Relaxed structures from a DFT study of Re on Zr's site in ZrO2 (P21/c)

They can include metastable forms and reference structures, such as a clean host or a free molecule. Learned potentials proposed many of the starting structures, and made any amorphous part.

A periodic cell (O96ReZr47, charge -5), relaxed in HSE06:
144
Lattice="-4.2917 -10.4497 -5.2508 4.2917 -10.4497 5.2508 -11.1685 5.2249 5.2802" pbc="T T T"
Zr -3.408 -10.241 -3.711
O -4.991 -9.109 -2.674
O -4.491 -6.575 -2.493
O -4.536 -11.774 -2.429
O -2.613 -4.335 -1.851
O -2.612 -14.785 -1.81
O -7.8 -9.572 -1.799
O -2.64 -9.553 -1.826
Zr -6.075 -10.665 -1.472
Zr -6.057 -5.469 -1.489
Zr -3.831 -13.289 -1.087
Zr -8.97 -8.058 -1.085
Zr -3.842 -8.059 -1.058
O -2.055 -17.407 -0.804
O -7.279 -12.18 -0.779
O -2.157 -12.149 -0.795
O -7.245 -7 -0.781
O -12.375 -6.945 -0.754
O -2.118 -6.935 -0.802
O -0.282 -9.103 -0.252
O -5.395 -14.413 -0.123
O -0.22 -14.397 -0.121
O -10.531 -9.191 -0.125
O -5.397 -9.197 -0.064
O -10.509 -3.972 -0.149
O -0.248 -3.98 -0.095
O -5.373 -3.948 -0.118
O -0.16 -19.555 0.041
O -10.053 -6.5 0.133
O -4.954 -11.736 0.165
O -4.937 -6.502 0.153
O -3.06 -13.964 0.803
O -3.044 -8.739 0.803
O -13.281 -3.578 0.813
O -3.046 -3.498 0.797
O -8.253 -3.362 0.808
O -8.259 -8.727 0.854
Zr -1.302 -18.092 1.1
Zr -6.527 -12.86 1.113
Zr -1.308 -12.84 1.072
Zr -1.283 -7.672 1.094
Zr -11.627 -7.612 1.134
Zr -11.652 -2.388 1.108
Zr -6.479 -2.371 1.097
Zr -1.327 -2.342 1.087
Zr -6.616 -7.574 1.27
Zr -4.233 -15.464 1.531
Zr 0.916 -15.397 1.482
Zr -9.392 -4.954 1.474
Zr -4.258 -5.012 1.539
Zr 0.917 -5.001 1.534
Zr -4.24 0.231 1.524
Zr -9.433 -10.257 1.578
Zr -4.252 -10.221 1.553
O -7.539 -5.782 1.579
O -2.542 -11.358 1.829
O -7.684 -11.331 1.836
O -2.506 -6.124 1.824
O -7.675 -0.856 1.827
O -2.53 -16.564 1.853
O -12.81 -6.131 1.885
O -2.543 -0.876 1.858
O -5.793 -14.327 2.494
O -0.652 -14.344 2.495
O -10.965 -9.098 2.494
O -5.788 -9.131 2.535
O -0.674 -9.113 2.487
O -10.96 -3.862 2.475
O -0.636 -3.872 2.513
O -5.796 -3.849 2.525
O -5.803 1.359 2.495
O -0.177 -11.822 2.716
O -0.172 -6.584 2.742
O -5.349 -17.019 2.759
O -10.523 -11.839 2.775
O -5.372 -11.793 2.774
O -10.446 -6.511 2.756
O -5.303 -6.531 2.773
O -10.515 -1.33 2.773
O -5.362 -1.329 2.76
O -7.716 -7.444 3.316
O -8.632 -14.768 3.413
O 1.652 -9.66 3.438
O -3.465 -9.55 3.429
O -8.645 -4.29 3.371
O -3.463 -4.329 3.426
O -8.627 0.917 3.438
O -3.487 -14.802 3.461
O -8.762 -9.744 3.546
Zr -6.946 -15.906 3.714
Zr -1.713 -10.639 3.666
Zr -7.054 -5.534 3.745
Zr -1.762 -5.476 3.713
Zr -6.944 -0.209 3.734
Zr -6.952 -10.683 3.776
Zr -12.026 -10.636 3.771
Zr -12.068 -5.443 3.76
Zr -12.078 -0.218 3.756
Zr -4.655 -13.251 4.148
Zr 0.546 -13.252 4.145
Zr 0.55 -8.144 4.098
Zr -9.874 -13.358 4.214
Zr -4.738 -8.063 4.178
Zr -9.528 -7.876 4.176
Zr -4.707 -2.869 4.169
Zr -9.855 -2.835 4.152
Zr -9.888 2.428 4.225
O -2.927 -12.162 4.432
O -8.108 -12.231 4.469
O 2.242 -12.181 4.453
O -2.969 -6.947 4.455
O -8.12 -1.705 4.468
O -6.183 -9.272 5.14
O -1.069 -9.176 5.12
O -8.536 -6.221 5.246
O -6.274 -3.971 5.156
O -10.914 -11.689 5.409
O -5.791 -11.744 5.399
O -0.619 -11.703 5.373
O -11.022 -6.508 5.355
O -5.833 -6.541 5.376
O -0.627 -6.484 5.373
O -10.93 -1.259 5.396
O -5.8 -1.28 5.402
O -10.801 3.826 5.602
O -3.905 -8.714 6.06
O 1.241 -8.715 6.063
O -9.053 -8.634 6.089
O -9.096 -3.454 6.051
O -3.94 -3.514 6.053
O -9.024 1.679 6.078
Zr -2.196 -7.598 6.337
Zr -7.376 -2.404 6.376
Zr -7.402 -7.405 6.626
Zr -5.125 -10.192 6.801
Zr -9.863 -5.233 6.797
Zr -5.208 -5.032 6.806
O -8.541 -11.324 7.077
O -3.366 -6.094 7.067
O -8.535 -0.881 7.111
O -6.672 -9.117 7.833
O -6.739 -3.896 7.814
O -5.943 -6.569 8.059
Re -7.884 -5.661 8.42

A periodic cell (O96ReZr47, charge -2, net moment 1 μB), relaxed in HSE06:
144
Lattice="-4.2917 -10.4497 -5.2508 4.2917 -10.4497 5.2508 -11.1685 5.2249 5.2802" pbc="T T T"
Zr -3.402 -10.271 -3.744
O -4.961 -9.112 -2.745
O -4.496 -6.578 -2.505
O -4.521 -11.767 -2.449
O -2.605 -4.338 -1.855
O -2.613 -14.747 -1.84
O -7.804 -9.578 -1.783
O -2.622 -9.554 -1.839
Zr -6.074 -10.667 -1.503
Zr -6.044 -5.439 -1.525
Zr -3.812 -13.269 -1.095
Zr -8.972 -8.053 -1.078
Zr -3.803 -8.072 -1.109
O -2.135 -17.34 -0.754
O -7.264 -12.179 -0.784
O -2.117 -12.135 -0.771
O -12.397 -6.94 -0.772
O -7.248 -6.946 -0.795
O -2.119 -6.931 -0.785
O -0.285 -9.112 -0.18
O -0.261 -19.695 -0.143
O -5.379 -14.384 -0.126
O -0.23 -14.418 -0.122
O -10.524 -9.185 -0.094
O -5.384 -9.174 -0.12
O -10.529 -3.969 -0.117
O -0.229 -3.973 -0.141
O -5.368 -3.942 -0.122
O -10.074 -6.498 0.147
O -4.925 -6.483 0.121
O -4.944 -11.711 0.155
O -3.043 -13.942 0.798
O -8.203 -8.721 0.822
O -3.064 -8.734 0.803
O -13.364 -3.55 0.796
O -8.203 -3.499 0.815
O -3.028 -3.495 0.771
Zr -1.347 -18.095 1.096
Zr -6.505 -12.855 1.108
Zr -1.302 -12.8 1.098
Zr -11.655 -7.612 1.131
Zr -6.481 -7.613 1.104
Zr -1.315 -7.648 1.106
Zr -11.666 -2.41 1.113
Zr -6.475 -2.391 1.103
Zr -1.316 -2.327 1.062
Zr 0.907 -15.464 1.512
Zr -4.222 -15.43 1.538
Zr -4.245 -10.231 1.54
Zr -9.397 -5.008 1.542
Zr -4.23 -4.992 1.51
Zr 0.899 -4.978 1.514
Zr -4.251 0.24 1.545
Zr -9.404 -10.224 1.552
O -2.515 -16.536 1.845
O -7.693 -11.355 1.838
Zr 1.132 -10.232 1.811
O -7.666 -6.099 1.82
O -2.534 -6.114 1.828
O -7.678 -0.897 1.849
O -2.537 -0.863 1.835
O -2.533 -11.35 1.861
O -12.816 -6.124 1.883
O -5.805 -14.331 2.509
O -0.635 -14.315 2.497
O -10.96 -9.098 2.534
O -5.808 -9.107 2.502
O -10.956 -3.893 2.506
O -5.805 -3.882 2.504
O -0.653 -3.851 2.491
O -5.828 1.353 2.539
O -0.723 -9.073 2.554
O -5.344 -6.571 2.742
O -5.365 -17.013 2.774
O -10.526 -11.807 2.775
O -5.37 -11.8 2.773
O -0.182 -11.777 2.781
O -10.486 -6.562 2.775
O -0.213 -6.529 2.755
O -10.513 -1.361 2.778
O -5.364 -1.343 2.766
O -8.647 -14.777 3.411
O -3.476 -14.773 3.439
O -8.642 -9.583 3.427
O -3.489 -9.569 3.437
O -3.483 -4.317 3.409
O -8.632 0.903 3.434
O -8.637 -4.352 3.45
Zr -6.932 -15.897 3.738
Zr -6.951 -10.709 3.743
Zr -1.749 -10.65 3.737
O 1.577 -9.443 3.671
Zr -6.924 -5.469 3.733
Zr -1.78 -5.423 3.715
Zr -12.086 -10.678 3.763
Zr -12.052 -5.431 3.784
Zr -12.072 -0.242 3.759
Zr -6.936 -0.21 3.751
Zr 0.54 -13.264 4.148
Zr -4.663 -8.063 4.143
Zr -9.895 -13.356 4.182
Zr -4.672 -13.278 4.173
Zr -9.83 -8.048 4.184
Zr 0.396 -7.99 4.211
Zr -9.852 -2.859 4.189
Zr -4.692 -2.839 4.166
Zr -9.871 2.441 4.184
O 2.229 -12.133 4.405
O -8.057 -7.026 4.398
O -8.14 -12.194 4.478
O -2.967 -12.158 4.477
O -2.954 -6.946 4.455
O -8.129 -1.711 4.476
O -6.209 -9.232 5.119
O -6.247 -3.976 5.129
O -1.142 -9.166 5.183
O -10.943 -11.745 5.399
O -5.8 -11.748 5.403
O -0.635 -11.7 5.39
O -10.932 -6.506 5.397
O -5.755 -6.52 5.363
O -0.67 -6.451 5.407
O -10.94 -1.264 5.409
O -5.792 -1.271 5.392
O -10.783 3.792 5.577
O -9.03 -8.809 6.023
O -3.922 -3.523 6.049
O -3.929 -8.721 6.065
O -9.084 -3.472 6.085
O -9.021 1.673 6.05
O 1.154 -8.626 6.167
Zr -7.271 -7.721 6.333
Zr -2.217 -7.61 6.382
Zr -7.376 -2.363 6.366
Zr -5.088 -10.253 6.808
Zr -5.147 -5.03 6.799
O -8.479 -6.29 6.924
O -8.559 -11.383 7.116
O -3.404 -6.113 7.095
O -8.563 -0.888 7.126
O -6.726 -3.869 7.724
O -6.659 -9.141 7.771
O -6.191 -6.56 8.006
Re -7.968 -5.359 8.635

A periodic cell (O96ReZr47, charge -1, net moment 2 μB), relaxed in HSE06:
144
Lattice="-4.2917 -10.4497 -5.2508 4.2917 -10.4497 5.2508 -11.1685 5.2249 5.2802" pbc="T T T"
Zr -3.393 -10.268 -3.738
O -4.949 -9.107 -2.743
O -4.49 -6.568 -2.495
O -4.514 -11.772 -2.447
O -2.614 -14.772 -1.832
O -2.615 -9.559 -1.83
O -7.776 -9.542 -1.819
O -2.61 -4.328 -1.84
Zr -6.071 -10.669 -1.499
Zr -6.042 -5.433 -1.514
Zr -3.819 -13.284 -1.094
Zr -8.962 -8.052 -1.08
Zr -3.811 -8.069 -1.104
O -2.104 -17.39 -0.782
O -7.27 -12.155 -0.762
O -2.104 -12.168 -0.782
O -12.395 -6.944 -0.769
O -7.251 -6.929 -0.773
O -2.106 -6.942 -0.792
O -0.235 -19.717 -0.132
O -5.382 -14.399 -0.115
O -0.22 -14.417 -0.124
O -10.518 -9.18 -0.106
O -5.381 -9.174 -0.111
O -0.232 -9.181 -0.123
O -10.533 -3.96 -0.106
O -0.227 -3.978 -0.126
O -5.364 -3.938 -0.117
O -10.071 -6.495 0.149
O -4.922 -6.483 0.133
O -4.937 -11.718 0.157
O -3.047 -13.964 0.799
O -8.195 -8.734 0.814
O -3.058 -8.732 0.799
O -13.361 -3.531 0.813
O -8.2 -3.511 0.808
O -3.029 -3.492 0.78
Zr -1.34 -18.089 1.101
Zr -6.501 -12.846 1.122
Zr -1.338 -12.843 1.111
Zr -11.644 -7.624 1.121
Zr -6.485 -7.607 1.114
Zr -1.35 -7.602 1.104
Zr -11.661 -2.396 1.118
Zr -6.485 -2.389 1.11
Zr -1.316 -2.341 1.087
Zr -4.237 -15.456 1.54
Zr 0.905 -15.457 1.527
Zr -9.398 -10.229 1.55
Zr -4.249 -10.227 1.543
Zr 0.871 -10.205 1.524
Zr -9.4 -5.004 1.548
Zr -4.24 -4.977 1.519
Zr 0.907 -4.99 1.521
Zr -4.244 0.227 1.535
O -2.527 -16.575 1.846
O -2.541 -11.353 1.847
O -2.537 -6.105 1.833
O -7.69 -0.893 1.847
O -7.691 -11.349 1.862
O -12.813 -6.126 1.874
O -7.688 -6.122 1.855
O -2.543 -0.888 1.865
O -5.802 -14.332 2.518
O -0.647 -14.326 2.5
O -10.956 -9.11 2.527
O -5.812 -9.104 2.521
O -0.698 -9.099 2.492
O -10.963 -3.883 2.527
O -5.81 -3.879 2.512
O -0.646 -3.866 2.505
O -5.812 1.349 2.515
O -0.205 -11.778 2.748
O -5.353 -17.016 2.77
O -10.512 -11.796 2.778
O -5.365 -11.794 2.779
O -10.494 -6.571 2.784
O -5.355 -6.563 2.76
O -0.217 -6.561 2.754
O -10.514 -1.343 2.775
O -5.364 -1.34 2.766
O -8.632 -14.775 3.426
O -3.471 -14.773 3.43
O -8.632 -9.554 3.444
O -3.485 -9.556 3.432
O 1.608 -9.527 3.413
O -8.63 -4.326 3.436
O -3.476 -4.311 3.416
O -8.637 0.908 3.431
Zr -6.927 -15.902 3.742
Zr -1.768 -10.67 3.74
Zr -6.922 -5.451 3.746
Zr -1.771 -5.436 3.731
Zr -6.935 -0.207 3.74
Zr -12.077 -10.684 3.757
Zr -6.934 -10.687 3.759
Zr -12.077 -5.454 3.753
Zr -12.072 -0.223 3.756
Zr -9.863 -13.335 4.185
Zr -4.676 -13.287 4.17
Zr 0.554 -13.234 4.16
Zr -9.823 -8.061 4.181
Zr -4.68 -8.058 4.164
Zr 0.469 -8.06 4.155
Zr -9.831 -2.835 4.175
Zr -4.681 -2.834 4.172
Zr -9.868 2.432 4.19
O -8.135 -12.178 4.485
O -2.97 -12.161 4.475
O 2.227 -12.104 4.458
O -8.114 -6.944 4.488
O -2.966 -6.936 4.461
O -8.128 -1.706 4.476
O -1.108 -9.174 5.138
O -6.242 -3.96 5.141
O -6.244 -9.184 5.154
O -10.945 -11.746 5.409
O -5.798 -11.724 5.401
O -0.64 -11.708 5.387
O -10.944 -6.496 5.409
O -5.785 -6.502 5.385
O -0.644 -6.48 5.391
O -10.942 -1.278 5.407
O -5.796 -1.265 5.397
O -10.792 3.804 5.568
O -9.063 -8.734 6.075
O -3.914 -8.727 6.055
O 1.223 -8.72 6.058
O -9.066 -3.516 6.057
O -3.913 -3.512 6.056
O -9.02 1.667 6.056
Zr -7.34 -7.624 6.392
Zr -2.201 -7.61 6.363
Zr -7.363 -2.374 6.371
Zr -5.105 -10.222 6.807
Zr -5.128 -5.018 6.809
O -8.554 -11.354 7.111
O -8.552 -6.117 7.083
O -3.383 -6.11 7.093
O -8.561 -0.909 7.124
O -6.681 -9.107 7.783
O -6.706 -3.852 7.755
O -6.15 -6.557 8.002
Re -7.829 -5.354 8.791

A periodic cell (O96ReZr47, net moment 3 μB), relaxed in HSE06:
144
Lattice="-4.2917 -10.4497 -5.2508 4.2917 -10.4497 5.2508 -11.1685 5.2249 5.2802" pbc="T T T"
Zr -3.388 -10.276 -3.736
O -4.944 -9.104 -2.759
O -4.491 -6.56 -2.493
O -4.512 -11.774 -2.444
O -2.597 -4.306 -1.851
O -2.611 -14.782 -1.831
O -2.616 -9.561 -1.831
O -7.77 -9.54 -1.827
Zr -6.07 -10.669 -1.501
Zr -6.045 -5.435 -1.51
Zr -3.815 -13.289 -1.092
Zr -8.959 -8.054 -1.083
Zr -3.809 -8.069 -1.108
O -2.108 -17.399 -0.786
O -7.27 -12.153 -0.76
O -2.102 -12.175 -0.785
O -12.401 -6.941 -0.764
O -7.252 -6.927 -0.771
O -2.108 -6.932 -0.791
O -0.236 -19.766 -0.175
O -5.38 -14.406 -0.112
O -0.217 -14.425 -0.125
O -10.516 -9.18 -0.108
O -5.375 -9.174 -0.118
O -0.24 -9.182 -0.129
O -10.537 -3.959 -0.106
O -0.221 -3.983 -0.124
O -5.352 -3.931 -0.128
O -10.072 -6.495 0.144
O -4.924 -6.478 0.137
O -4.934 -11.721 0.157
O -3.046 -13.967 0.8
O -8.19 -8.74 0.808
O -3.052 -8.73 0.795
O -13.378 -3.522 0.814
O -8.195 -3.517 0.802
O -3.017 -3.48 0.753
Zr -1.351 -18.082 1.108
Zr -6.494 -12.843 1.122
Zr -1.342 -12.846 1.107
Zr -11.636 -7.629 1.121
Zr -6.484 -7.607 1.116
Zr -1.353 -7.598 1.102
Zr -11.66 -2.396 1.12
Zr -6.484 -2.387 1.107
Zr -1.299 -2.347 1.102
Zr -4.241 -15.455 1.542
Zr 0.904 -15.461 1.525
Zr -9.391 -10.233 1.543
Zr -4.246 -10.225 1.538
Zr 0.846 -10.21 1.495
Zr -9.397 -5.005 1.546
Zr -4.233 -4.969 1.513
Zr 0.91 -4.998 1.522
Zr -4.239 0.223 1.535
O -2.528 -16.581 1.847
O -2.532 -11.348 1.844
O -2.536 -6.101 1.833
O -7.689 -0.9 1.85
O -7.691 -11.358 1.864
O -12.812 -6.128 1.871
O -7.689 -6.127 1.86
O -2.536 -0.893 1.855
O -5.807 -14.335 2.518
O -0.64 -14.319 2.504
O -10.955 -9.125 2.525
O -5.809 -9.106 2.518
O -0.666 -9.093 2.499
O -10.962 -3.884 2.524
O -5.807 -3.878 2.506
O -0.641 -3.864 2.506
O -5.81 1.345 2.513
O -0.198 -11.771 2.748
O -5.363 -17.014 2.764
O -10.515 -11.826 2.769
O -5.361 -11.794 2.776
O -10.495 -6.579 2.779
O -5.355 -6.559 2.771
O -0.218 -6.556 2.758
O -10.516 -1.341 2.775
O -5.359 -1.339 2.761
O -8.64 -14.771 3.416
O -3.47 -14.772 3.425
O -8.629 -9.556 3.438
O -3.477 -9.546 3.425
O 1.643 -9.536 3.415
O -8.629 -4.324 3.433
O -3.469 -4.297 3.403
O -8.631 0.905 3.43
Zr -6.926 -15.903 3.748
Zr -1.772 -10.671 3.739
Zr -12.08 -5.458 3.745
Zr -6.925 -5.45 3.746
Zr -1.776 -5.432 3.731
Zr -6.931 -0.208 3.739
Zr -12.075 -10.689 3.751
Zr -6.929 -10.687 3.755
Zr -12.07 -0.223 3.756
Zr 0.541 -13.241 4.143
Zr -9.852 -13.325 4.189
Zr -4.677 -13.288 4.169
Zr -9.824 -8.069 4.173
Zr -4.677 -8.059 4.163
Zr 0.457 -8.036 4.165
Zr -9.835 -2.836 4.17
Zr -4.681 -2.828 4.164
Zr -9.853 2.417 4.207
O 2.276 -12.067 4.426
O -8.135 -12.177 4.487
O -2.969 -12.157 4.475
O -8.118 -6.939 4.496
O -2.971 -6.925 4.471
O -8.13 -1.71 4.482
O -1.1 -9.173 5.132
O -6.238 -3.96 5.144
O -6.246 -9.181 5.152
O -10.951 -11.759 5.407
O -5.799 -11.725 5.401
O -0.627 -11.708 5.378
O -10.946 -6.497 5.404
O -5.79 -6.507 5.418
O -0.636 -6.493 5.387
O -10.942 -1.283 5.407
O -5.797 -1.269 5.392
O -10.788 3.792 5.579
O -3.908 -8.738 6.048
O 1.227 -8.725 6.047
O -9.06 -8.738 6.067
O -9.073 -3.526 6.057
O -3.911 -3.522 6.051
O -9.015 1.66 6.057
Zr -7.35 -7.638 6.382
Zr -2.202 -7.619 6.364
Zr -7.371 -2.381 6.358
Zr -5.101 -10.225 6.805
Zr -5.104 -5.013 6.795
O -8.554 -11.351 7.111
O -8.579 -6.122 7.108
O -3.41 -6.134 7.107
O -8.562 -0.919 7.123
O -6.664 -9.091 7.779
O -6.747 -3.908 7.77
O -6.262 -6.518 8.079
Re -7.861 -5.342 8.791

A periodic cell (O96ReZr47, charge +2, net moment 1 μB), relaxed in HSE06:
144
Lattice="-4.2917 -10.4497 -5.2508 4.2917 -10.4497 5.2508 -11.1685 5.2249 5.2802" pbc="T T T"
Zr -3.382 -10.235 -3.718
O -4.939 -9.101 -2.782
O -4.483 -11.8 -2.515
O -4.499 -6.552 -2.488
O -2.597 -4.269 -1.854
O -2.613 -14.782 -1.832
O -7.759 -9.548 -1.837
O -2.619 -9.544 -1.842
Zr -6.061 -10.67 -1.522
Zr -6.079 -5.46 -1.505
Zr -3.804 -13.29 -1.084
Zr -8.971 -8.065 -1.085
Zr -3.811 -8.052 -1.095
O -2.122 -17.381 -0.783
O -7.253 -12.154 -0.778
O -2.093 -12.167 -0.783
O -7.269 -6.936 -0.765
O -2.109 -6.915 -0.774
O -12.432 -6.925 -0.749
O -0.33 -19.746 -0.25
O -5.371 -14.419 -0.109
O -0.213 -14.418 -0.121
O -10.539 -9.177 -0.101
O -5.364 -9.18 -0.127
O -0.23 -9.178 -0.118
O -10.546 -3.953 -0.104
O -5.37 -3.954 -0.127
O -0.233 -3.937 -0.119
O -4.917 -11.722 0.129
O -10.088 -6.496 0.144
O -4.934 -6.492 0.146
O -3.028 -3.474 0.744
O -3.04 -13.964 0.799
O -8.196 -8.752 0.796
O -3.025 -8.738 0.792
O -13.43 -3.503 0.797
O -8.197 -3.523 0.795
Zr -1.368 -18.053 1.112
Zr -6.483 -12.834 1.112
Zr -1.343 -12.839 1.103
Zr -11.638 -7.615 1.131
Zr -6.496 -7.615 1.124
Zr -1.333 -7.607 1.105
Zr -11.667 -2.391 1.114
Zr -6.501 -2.39 1.118
Zr -1.322 -2.414 1.147
Zr 0.899 -15.463 1.524
Zr -4.254 -15.45 1.54
Zr -9.395 -10.231 1.538
Zr -4.236 -10.223 1.531
Zr 0.9 -10.236 1.503
Zr -9.401 -5 1.545
Zr -4.237 -4.995 1.533
Zr 0.91 -5.014 1.537
Zr -4.249 0.213 1.54
O -2.509 -11.337 1.848
O -2.536 -6.117 1.842
O -2.529 -0.911 1.823
O -2.547 -16.588 1.854
O -7.694 -11.361 1.86
O -12.861 -6.127 1.865
O -7.704 -6.142 1.877
O -7.698 -0.914 1.866
O -5.815 -14.334 2.515
O -0.661 -14.326 2.515
O -10.966 -9.122 2.526
O -5.798 -9.108 2.515
O -0.528 -9.109 2.54
O -10.978 -3.88 2.52
O -5.807 -3.881 2.509
O -0.655 -3.877 2.513
O -5.812 1.336 2.521
O -5.37 -17.016 2.759
O -10.522 -11.831 2.761
O -5.351 -11.79 2.762
O -0.169 -11.786 2.762
O -10.526 -6.573 2.776
O -5.359 -6.556 2.781
O -0.215 -6.561 2.762
O -10.528 -1.336 2.775
O -5.357 -1.34 2.759
O -8.628 -14.761 3.412
O -3.481 -14.772 3.418
O -8.628 -9.54 3.434
O -3.451 -9.528 3.413
O -8.636 -4.314 3.43
O -3.463 -4.3 3.398
O -8.629 0.893 3.443
O 1.893 -9.587 3.473
Zr -6.925 -15.9 3.745
Zr -12.072 -10.677 3.747
Zr -6.929 -10.682 3.739
Zr -1.772 -10.675 3.746
Zr -6.93 -5.441 3.75
Zr -1.78 -5.447 3.738
Zr -12.081 -5.441 3.751
Zr -12.082 -0.216 3.758
Zr -6.919 -0.229 3.753
Zr -9.843 -13.306 4.15
Zr 0.421 -13.307 4.13
Zr -4.682 -13.288 4.165
Zr -9.832 -8.064 4.171
Zr -4.671 -8.06 4.165
Zr 0.473 -8.022 4.196
Zr -9.836 -2.83 4.169
Zr -4.674 -2.826 4.157
Zr -9.804 2.367 4.197
O 2.288 -12.051 4.396
O -8.142 -12.171 4.479
O -2.966 -12.156 4.479
O -8.15 -6.899 4.535
O -2.977 -6.921 4.492
O -8.13 -1.717 4.499
O -6.254 -9.173 5.147
O -1.088 -9.186 5.138
O -6.237 -3.95 5.146
O -11.008 4.006 5.329
O -10.962 -11.758 5.402
O -5.809 -11.721 5.396
O -0.618 -11.731 5.376
O -10.928 -6.483 5.419
O -5.797 -6.506 5.438
O -0.621 -6.523 5.378
O -10.945 -1.265 5.408
O -5.792 -1.272 5.39
O -3.907 -8.757 6.048
O 1.235 -8.739 6.037
O -3.899 -3.524 6.039
O -9.066 -8.723 6.072
O -9.066 -3.536 6.077
O -9.081 1.725 6.072
Zr -7.35 -7.655 6.355
Zr -2.21 -7.627 6.373
Zr -7.364 -2.403 6.369
Zr -5.104 -10.239 6.796
Zr -5.09 -4.983 6.783
O -8.564 -11.344 7.119
O -3.436 -6.161 7.129
O -8.558 -0.908 7.116
O -8.492 -6.08 7.234
O -6.644 -9.072 7.778
O -6.719 -3.958 7.793
O -6.335 -6.496 8.126
Re -7.801 -5.498 8.998

A periodic cell (O96ReZr47, charge +3), relaxed in HSE06:
144
Lattice="-4.2917 -10.4497 -5.2508 4.2917 -10.4497 5.2508 -11.1685 5.2249 5.2802" pbc="T T T"
Zr -3.358 -10.235 -3.746
O -4.966 -9.142 -2.746
O -4.492 -11.799 -2.506
O -4.498 -6.586 -2.509
O -2.634 -14.769 -1.829
O -7.766 -9.594 -1.809
O -2.611 -9.534 -1.85
O -2.608 -4.306 -1.832
Zr -6.016 -10.606 -1.573
Zr -6.073 -5.456 -1.54
Zr -3.816 -13.282 -1.1
Zr -8.969 -8.074 -1.072
Zr -3.787 -8.052 -1.101
O -2.099 -17.383 -0.778
O -7.502 -12.268 -0.82
O -2.139 -12.14 -0.768
O -7.255 -6.966 -0.792
O -12.412 -6.936 -0.762
O -2.118 -6.901 -0.745
O -0.21 -19.622 -0.145
O -5.438 -14.397 -0.115
O -0.241 -14.396 -0.112
O -10.529 -9.216 -0.081
O -5.357 -9.164 -0.127
O -0.222 -9.166 -0.115
O -10.525 -3.967 -0.1
O -5.395 -3.965 -0.115
O -0.226 -3.948 -0.119
O -5.082 -11.717 0.093
O -10.074 -6.517 0.148
O -4.928 -6.486 0.116
O -3.091 -13.942 0.8
O -8.194 -8.749 0.805
O -3.046 -8.724 0.802
O -13.34 -3.518 0.797
O -8.194 -3.529 0.79
O -3.06 -3.532 0.822
Zr -1.308 -18.051 1.088
Zr -1.353 -12.837 1.117
Zr -11.645 -7.621 1.14
Zr -6.494 -7.639 1.096
Zr -1.346 -7.606 1.114
Zr -11.642 -2.383 1.132
Zr -6.525 -2.425 1.075
Zr -1.338 -2.4 1.1
Zr -6.479 -12.854 1.166
Zr -4.237 -15.457 1.54
Zr 0.914 -15.446 1.533
Zr -4.246 -10.217 1.535
Zr 0.909 -10.235 1.525
Zr -9.422 -5.009 1.545
Zr -4.268 -5.049 1.465
Zr 0.904 -4.989 1.522
Zr -4.19 0.261 1.509
Zr -9.386 -10.24 1.564
O -2.537 -16.576 1.83
O -7.681 -11.368 1.841
O -7.679 -6.124 1.842
O -2.559 -11.345 1.854
O -12.839 -6.132 1.872
O -2.561 -6.081 1.921
O -7.589 -0.895 1.888
O -2.544 -0.923 1.878
O -5.829 -14.328 2.512
O -0.662 -14.337 2.512
O -10.963 -9.107 2.54
O -5.805 -9.109 2.51
O -0.648 -9.103 2.505
O -10.956 -3.88 2.534
O -5.732 -3.871 2.548
O -0.686 -3.894 2.52
O -5.778 1.278 2.522
O -5.346 -6.561 2.749
O -5.37 -17.046 2.761
O -10.52 -11.783 2.778
O -5.354 -11.798 2.757
O -0.224 -11.79 2.783
O -10.509 -6.56 2.782
O -0.209 -6.567 2.768
O -10.489 -1.336 2.781
O -5.276 -1.57 2.982
O -3.497 -14.791 3.422
O -8.601 -14.75 3.401
O -8.623 -9.554 3.428
O -3.473 -9.524 3.418
O 1.692 -9.543 3.404
O -8.6 -4.3 3.411
O -3.588 -4.164 3.541
O -8.615 0.889 3.452
Zr -1.774 -10.662 3.743
Zr -6.96 -5.489 3.696
Zr -6.914 -15.911 3.761
Zr -12.076 -10.656 3.772
Zr -6.914 -10.659 3.754
Zr -1.69 -5.481 3.769
Zr -12.081 -5.444 3.765
Zr -12.067 -0.217 3.757
Zr -6.95 -0.216 3.791
Zr 0.5 -8.068 4.14
Zr -9.812 -13.274 4.167
Zr -4.685 -13.289 4.164
Zr 0.479 -13.286 4.164
Zr -9.844 -8.067 4.178
Zr -4.665 -8.051 4.163
Re -4.671 -2.877 4.164
Zr -9.831 -2.837 4.182
Zr -9.828 2.395 4.184
O -8.105 -12.154 4.488
O -2.969 -12.168 4.475
O 2.166 -12.145 4.493
O -8.13 -6.944 4.476
O -2.988 -6.869 4.507
O -8.124 -1.692 4.526
O -6.105 -3.832 4.972
O -6.216 -9.166 5.146
O -1.075 -9.157 5.129
O -10.929 -11.71 5.401
O -5.767 -11.716 5.404
O -10.959 -6.497 5.415
O -0.621 -6.493 5.376
O -5.825 -6.43 5.385
O -10.942 -1.269 5.419
O -5.727 -1.348 5.395
O -10.941 3.951 5.394
O -0.656 -11.712 5.462
O 1.269 -8.751 6.037
O -9.018 -3.555 6.043
O -4.015 -3.432 5.965
O -9.052 -8.753 6.053
O -3.891 -8.734 6.059
O -9.059 1.707 6.067
Zr -7.363 -7.623 6.371
Zr -2.187 -7.633 6.369
Zr -7.382 -2.357 6.408
Zr -5.085 -10.231 6.803
Zr -5.1 -5.06 6.84
O -8.551 -11.36 7.138
O -8.56 -6.153 7.132
O -3.39 -6.111 7.105
O -8.564 -0.901 7.133
O -6.654 -3.894 7.716
O -6.642 -9.105 7.774
O -6.201 -6.559 8.019
Zr -7.788 -5.453 9.003
